Relaxed structures from a DFT study of Al(CH3CH(CH2)CH3) adsorbed on Al-terminated γ-TiAl(110)

They can include metastable forms and reference structures, such as a clean host or a free molecule. Learned potentials proposed many of the starting structures, and made any amorphous part.

A slab (Al49C4H9Ti36), relaxed in rev-vdW-DF2 with the first 48 atoms held:
98
Lattice="12.1905 0 0 -4.0635 11.2331 0 0 0 27.5" pbc="T T F"
Al 0 1.404 6
Al 4.064 1.404 6
Al 8.127 1.404 6
Al 0 4.212 6
Al 4.064 4.212 6
Al 8.127 4.212 6
Al 0 7.021 6
Al 4.064 7.021 6
Al 8.127 7.021 6
Al 0 9.829 6
Al 4.064 9.829 6
Al 8.127 9.829 6
Ti 2.032 0 7.404
Ti 6.095 0 7.404
Ti 10.159 0 7.404
Ti 2.032 2.808 7.404
Ti 6.095 2.808 7.404
Ti 10.159 2.808 7.404
Ti -2.032 5.617 7.404
Ti 2.032 5.617 7.404
Ti 6.095 5.617 7.404
Ti -2.032 8.425 7.404
Ti 2.032 8.425 7.404
Ti 6.095 8.425 7.404
Al 0 1.404 8.808
Al 4.064 1.404 8.808
Al 8.127 1.404 8.808
Al 0 4.212 8.808
Al 4.064 4.212 8.808
Al 8.127 4.212 8.808
Al 0 7.021 8.808
Al 4.064 7.021 8.808
Al 8.127 7.021 8.808
Al 0 9.829 8.808
Al 4.064 9.829 8.808
Al 8.127 9.829 8.808
Ti 2.032 0 10.212
Ti 6.095 0 10.212
Ti 10.159 0 10.212
Ti 2.032 2.808 10.212
Ti 6.095 2.808 10.212
Ti 10.159 2.808 10.212
Ti -2.032 5.617 10.212
Ti 2.032 5.617 10.212
Ti 6.095 5.617 10.212
Ti -2.032 8.425 10.212
Ti 2.032 8.425 10.212
Ti 6.095 8.425 10.212
Al 0.006 1.422 11.632
Al 4.063 1.399 11.643
Al 8.122 1.391 11.641
Al 0.006 4.227 11.644
Al 4.063 4.217 11.644
Al 8.122 4.193 11.629
Al -0.005 7.022 11.64
Al 4.072 7.021 11.634
Al 8.125 7.007 11.612
Al -0.008 9.824 11.638
Al 4.069 9.828 11.634
Al 8.129 9.845 11.614
Ti 2.006 0.01 13.042
Ti 10.194 0.009 13.041
Ti 10.158 2.808 13.046
Ti 6.127 5.601 13.033
Ti 10.114 5.607 13.039
Ti -2.111 8.424 13.018
Ti 2.039 8.423 12.999
Ti 6.168 8.428 13.011
Ti 2.038 2.837 13.06
Ti 6.09 2.778 13.055
Ti 2.046 5.658 13.095
Ti 2.021 11.193 13.083
Al 4.193 7.026 14.349
Al 4.172 9.816 14.345
Al 0.004 1.427 14.367
Al 4.045 1.391 14.378
Al 8.14 1.381 14.366
Al -0.017 4.235 14.368
Al 4.09 4.221 14.377
Al 8.119 4.187 14.366
Al -0.122 7.027 14.351
Al 8.117 7.008 14.364
Al -0.11 9.81 14.355
Al 8.127 9.843 14.364
Al 2.039 8.358 15.584
H 4.716 8.011 17.167
H 3.698 10.39 17.222
C 1.895 8.233 17.569
H 1.664 7.17 17.774
H 0.986 8.796 17.848
C 4.333 7.852 18.192
H 4.131 6.776 18.311
C 3.37 10.18 18.257
C 3.078 8.69 18.441
H 2.476 10.794 18.448
H 5.142 8.127 18.886
H 4.172 10.52 18.93
H 2.787 8.539 19.499

A slab (Al49C4H9Ti36), relaxed in rev-vdW-DF2 with the first 48 atoms held:
98
Lattice="12.1905 0 0 -4.0635 11.2331 0 0 0 27.5" pbc="T T F"
Al 0 1.404 6
Al 4.064 1.404 6
Al 8.127 1.404 6
Al 0 4.212 6
Al 4.064 4.212 6
Al 8.127 4.212 6
Al 0 7.021 6
Al 4.064 7.021 6
Al 8.127 7.021 6
Al 0 9.829 6
Al 4.064 9.829 6
Al 8.127 9.829 6
Ti 2.032 0 7.404
Ti 6.095 0 7.404
Ti 10.159 0 7.404
Ti 2.032 2.808 7.404
Ti 6.095 2.808 7.404
Ti 10.159 2.808 7.404
Ti -2.032 5.617 7.404
Ti 2.032 5.617 7.404
Ti 6.095 5.617 7.404
Ti -2.032 8.425 7.404
Ti 2.032 8.425 7.404
Ti 6.095 8.425 7.404
Al 0 1.404 8.808
Al 4.064 1.404 8.808
Al 8.127 1.404 8.808
Al 0 4.212 8.808
Al 4.064 4.212 8.808
Al 8.127 4.212 8.808
Al 0 7.021 8.808
Al 4.064 7.021 8.808
Al 8.127 7.021 8.808
Al 0 9.829 8.808
Al 4.064 9.829 8.808
Al 8.127 9.829 8.808
Ti 2.032 0 10.212
Ti 6.095 0 10.212
Ti 10.159 0 10.212
Ti 2.032 2.808 10.212
Ti 6.095 2.808 10.212
Ti 10.159 2.808 10.212
Ti -2.032 5.617 10.212
Ti 2.032 5.617 10.212
Ti 6.095 5.617 10.212
Ti -2.032 8.425 10.212
Ti 2.032 8.425 10.212
Ti 6.095 8.425 10.212
Al 0 1.4 11.643
Al 4.058 1.39 11.643
Al 8.132 1.423 11.629
Al 0.001 4.217 11.643
Al 4.058 4.194 11.631
Al 8.132 4.226 11.641
Al 0.009 7.024 11.637
Al 4.061 7.005 11.613
Al 8.122 7.022 11.634
Al 0.006 9.828 11.639
Al 4.066 9.844 11.612
Al 8.118 9.828 11.637
Ti 6.138 0.009 13.04
Ti 10.128 0.015 13.035
Ti 6.096 2.808 13.046
Ti 2.06 5.604 13.039
Ti 6.057 5.608 13.04
Ti -2.035 8.425 12.999
Ti 2.11 8.426 13.017
Ti 6.021 8.422 13.012
Ti 2.026 2.779 13.058
Ti 10.164 2.839 13.056
Ti -2.021 5.657 13.084
Ti -2.045 11.191 13.096
Al 8.016 7.033 14.344
Al -0.025 1.395 14.377
Al 4.08 1.381 14.369
Al 8.134 1.43 14.367
Al 0.021 4.225 14.377
Al 4.059 4.189 14.367
Al 8.111 4.237 14.366
Al 0.116 7.036 14.353
Al 4.062 7.006 14.364
Al 0.12 9.821 14.352
Al 4.07 9.842 14.363
Al 7.999 9.819 14.353
Al -2.034 8.46 15.582
H 9.858 5.82 17.031
H 7.729 7.311 17.158
C -1.94 8.57 17.572
H -0.865 8.571 17.827
H -2.316 9.574 17.842
C -2.132 6.093 18.083
H -1.043 6.035 18.238
C 8.007 7.553 18.202
C -2.668 7.492 18.394
H 7.61 8.556 18.422
H 9.583 5.329 18.718
H 7.491 6.828 18.85
H -2.466 7.696 19.463

A slab (Al49C4H9Ti36), relaxed in rev-vdW-DF2 with the first 48 atoms held:
98
Lattice="12.1905 0 0 -4.0635 11.2331 0 0 0 27.5" pbc="T T F"
Al 0 1.404 6
Al 4.064 1.404 6
Al 8.127 1.404 6
Al 0 4.212 6
Al 4.064 4.212 6
Al 8.127 4.212 6
Al 0 7.021 6
Al 4.064 7.021 6
Al 8.127 7.021 6
Al 0 9.829 6
Al 4.064 9.829 6
Al 8.127 9.829 6
Ti 2.032 0 7.404
Ti 6.095 0 7.404
Ti 10.159 0 7.404
Ti 2.032 2.808 7.404
Ti 6.095 2.808 7.404
Ti 10.159 2.808 7.404
Ti -2.032 5.617 7.404
Ti 2.032 5.617 7.404
Ti 6.095 5.617 7.404
Ti -2.032 8.425 7.404
Ti 2.032 8.425 7.404
Ti 6.095 8.425 7.404
Al 0 1.404 8.808
Al 4.064 1.404 8.808
Al 8.127 1.404 8.808
Al 0 4.212 8.808
Al 4.064 4.212 8.808
Al 8.127 4.212 8.808
Al 0 7.021 8.808
Al 4.064 7.021 8.808
Al 8.127 7.021 8.808
Al 0 9.829 8.808
Al 4.064 9.829 8.808
Al 8.127 9.829 8.808
Ti 2.032 0 10.212
Ti 6.095 0 10.212
Ti 10.159 0 10.212
Ti 2.032 2.808 10.212
Ti 6.095 2.808 10.212
Ti 10.159 2.808 10.212
Ti -2.032 5.617 10.212
Ti 2.032 5.617 10.212
Ti 6.095 5.617 10.212
Ti -2.032 8.425 10.212
Ti 2.032 8.425 10.212
Ti 6.095 8.425 10.212
Al -0.005 1.406 11.639
Al 4.072 1.407 11.633
Al 8.124 1.389 11.613
Al -0.008 4.209 11.639
Al 4.069 4.213 11.638
Al 8.129 4.227 11.612
Al 0 7.015 11.643
Al 4.058 7.007 11.643
Al 8.133 7.04 11.63
Al 0.001 9.832 11.642
Al 4.058 9.81 11.631
Al 8.132 9.844 11.642
Ti 2.036 2.808 12.999
Ti 6.17 2.81 13.012
Ti 10.081 2.805 13.017
Ti 6.138 5.628 13.038
Ti 10.128 5.629 13.036
Ti 6.097 8.427 13.047
Ti 2.057 11.22 13.036
Ti 6.055 11.225 13.042
Ti 2.046 0.04 13.084
Ti 2.02 5.574 13.096
Ti 2.025 8.394 13.057
Ti -2.026 8.455 13.056
Al 4.18 1.42 14.346
Al -0.11 1.415 14.35
Al 8.118 1.39 14.364
Al -0.124 4.2 14.355
Al 4.187 4.206 14.351
Al 8.13 4.226 14.363
Al -0.025 7.009 14.377
Al 4.081 6.999 14.368
Al 8.134 7.047 14.367
Al 0.023 9.84 14.375
Al 4.055 9.805 14.367
Al 8.115 9.854 14.368
Al 2.035 2.841 15.583
H 2.316 0.198 17.026
H 4.457 1.667 17.157
C 1.948 2.95 17.573
H 0.873 2.963 17.831
H 2.336 3.95 17.844
C 2.117 0.47 18.079
H 1.028 0.422 18.233
C 4.182 1.91 18.201
C 2.666 1.863 18.392
H 4.589 2.909 18.422
H -1.478 10.934 18.712
H 4.692 1.18 18.847
H 2.466 2.067 19.463

A slab (Al49C4H9Ti36), relaxed in rev-vdW-DF2 with the first 48 atoms held:
98
Lattice="12.1905 0 0 -4.0635 11.2331 0 0 0 27.5" pbc="T T F"
Al 0 1.404 6
Al 4.064 1.404 6
Al 8.127 1.404 6
Al 0 4.212 6
Al 4.064 4.212 6
Al 8.127 4.212 6
Al 0 7.021 6
Al 4.064 7.021 6
Al 8.127 7.021 6
Al 0 9.829 6
Al 4.064 9.829 6
Al 8.127 9.829 6
Ti 2.032 0 7.404
Ti 6.095 0 7.404
Ti 10.159 0 7.404
Ti 2.032 2.808 7.404
Ti 6.095 2.808 7.404
Ti 10.159 2.808 7.404
Ti -2.032 5.617 7.404
Ti 2.032 5.617 7.404
Ti 6.095 5.617 7.404
Ti -2.032 8.425 7.404
Ti 2.032 8.425 7.404
Ti 6.095 8.425 7.404
Al 0 1.404 8.808
Al 4.064 1.404 8.808
Al 8.127 1.404 8.808
Al 0 4.212 8.808
Al 4.064 4.212 8.808
Al 8.127 4.212 8.808
Al 0 7.021 8.808
Al 4.064 7.021 8.808
Al 8.127 7.021 8.808
Al 0 9.829 8.808
Al 4.064 9.829 8.808
Al 8.127 9.829 8.808
Ti 2.032 0 10.212
Ti 6.095 0 10.212
Ti 10.159 0 10.212
Ti 2.032 2.808 10.212
Ti 6.095 2.808 10.212
Ti 10.159 2.808 10.212
Ti -2.032 5.617 10.212
Ti 2.032 5.617 10.212
Ti 6.095 5.617 10.212
Ti -2.032 8.425 10.212
Ti 2.032 8.425 10.212
Ti 6.095 8.425 10.212
Al -0.005 1.389 11.642
Al 4.069 1.422 11.632
Al 8.126 1.401 11.642
Al -0.005 4.192 11.629
Al 4.069 4.226 11.644
Al 8.127 4.218 11.643
Al -0.002 7.006 11.611
Al 4.057 7.02 11.638
Al 8.136 7.023 11.638
Al 0.003 9.845 11.613
Al 4.055 9.826 11.633
Al 8.133 9.826 11.639
Ti 2.07 0.006 13.043
Ti 6.072 0.012 13.038
Ti 2.03 2.805 13.047
Ti -1.998 5.603 13.035
Ti 1.987 5.604 13.037
Ti -1.953 8.428 13.017
Ti 1.958 8.423 13.012
Ti 6.092 8.424 12.999
Ti 6.103 2.839 13.058
Ti 10.154 2.778 13.056
Ti 6.107 5.659 13.098
Ti 6.081 11.193 13.082
Al 3.951 9.81 14.348
Al 0.012 1.377 14.368
Al 4.071 1.427 14.367
Al 8.106 1.392 14.376
Al -0.007 4.185 14.367
Al 4.045 4.233 14.368
Al 8.154 4.223 14.377
Al -0.002 7.007 14.363
Al 3.937 7.024 14.35
Al 8.256 7.03 14.353
Al 0.009 9.843 14.364
Al 8.234 9.814 14.35
Al 6.094 8.359 15.581
H 5.934 10.999 17.046
H 3.738 9.62 17.179
C 6.189 8.227 17.57
H 5.759 7.243 17.834
H 7.264 8.165 17.82
C 6.132 10.709 18.093
C 4.008 9.359 18.22
H 7.225 10.706 18.236
H 3.559 8.377 18.438
C 5.525 9.338 18.402
H 9.771 0.259 18.739
H 3.534 10.107 18.873
H 5.724 9.118 19.47

A slab (Al49C4H9Ti36), relaxed in rev-vdW-DF2 with the first 48 atoms held:
98
Lattice="12.1905 0 0 -4.0635 11.2331 0 0 0 27.5" pbc="T T F"
Al 0 1.404 6
Al 4.064 1.404 6
Al 8.127 1.404 6
Al 0 4.212 6
Al 4.064 4.212 6
Al 8.127 4.212 6
Al 0 7.021 6
Al 4.064 7.021 6
Al 8.127 7.021 6
Al 0 9.829 6
Al 4.064 9.829 6
Al 8.127 9.829 6
Ti 2.032 0 7.404
Ti 6.095 0 7.404
Ti 10.159 0 7.404
Ti 2.032 2.808 7.404
Ti 6.095 2.808 7.404
Ti 10.159 2.808 7.404
Ti -2.032 5.617 7.404
Ti 2.032 5.617 7.404
Ti 6.095 5.617 7.404
Ti -2.032 8.425 7.404
Ti 2.032 8.425 7.404
Ti 6.095 8.425 7.404
Al 0 1.404 8.808
Al 4.064 1.404 8.808
Al 8.127 1.404 8.808
Al 0 4.212 8.808
Al 4.064 4.212 8.808
Al 8.127 4.212 8.808
Al 0 7.021 8.808
Al 4.064 7.021 8.808
Al 8.127 7.021 8.808
Al 0 9.829 8.808
Al 4.064 9.829 8.808
Al 8.127 9.829 8.808
Ti 2.032 0 10.212
Ti 6.095 0 10.212
Ti 10.159 0 10.212
Ti 2.032 2.808 10.212
Ti 6.095 2.808 10.212
Ti 10.159 2.808 10.212
Ti -2.032 5.617 10.212
Ti 2.032 5.617 10.212
Ti 6.095 5.617 10.212
Ti -2.032 8.425 10.212
Ti 2.032 8.425 10.212
Ti 6.095 8.425 10.212
Al 0.006 1.405 11.638
Al 4.066 1.419 11.612
Al 8.119 1.401 11.638
Al -0.006 4.199 11.643
Al 4.069 4.232 11.629
Al 8.127 4.207 11.643
Al -0.006 7.002 11.631
Al 4.068 7.035 11.642
Al 8.128 7.024 11.642
Al -0.003 9.813 11.613
Al 4.058 9.831 11.639
Al 8.135 9.832 11.633
Ti 2.106 0.002 13.012
Ti 10.163 0 12.999
Ti 2.075 2.82 13.038
Ti 6.064 2.822 13.036
Ti 2.033 5.619 13.047
Ti -2.006 8.412 13.037
Ti 1.992 8.418 13.043
Ti 1.954 11.23 13.017
Ti 10.147 2.766 13.097
Ti 6.101 5.647 13.056
Ti 10.152 5.586 13.058
Ti 6.11 8.465 13.083
Al 8.242 9.846 14.347
Al 0.125 1.399 14.35
Al 4.066 1.418 14.363
Al 8.001 1.392 14.354
Al 0.017 4.191 14.368
Al 4.071 4.239 14.367
Al 8.102 4.202 14.377
Al -0.008 6.997 14.367
Al 4.051 7.047 14.368
Al 8.149 7.032 14.375
Al -0.009 9.815 14.364
Al 3.954 9.841 14.35
Al 10.162 0.044 15.582
H 6.277 8.626 17.025
H 8.471 10.009 17.159
C 10.081 0.161 17.572
H 9.008 0.22 17.831
H 10.512 1.143 17.841
C 6.083 8.908 18.076
H 4.991 8.907 18.224
C 8.205 10.262 18.203
H 0.525 0.01 18.427
C 6.688 10.277 18.392
H 6.514 8.12 18.713
H 8.682 9.51 18.849
H 6.494 10.489 19.462
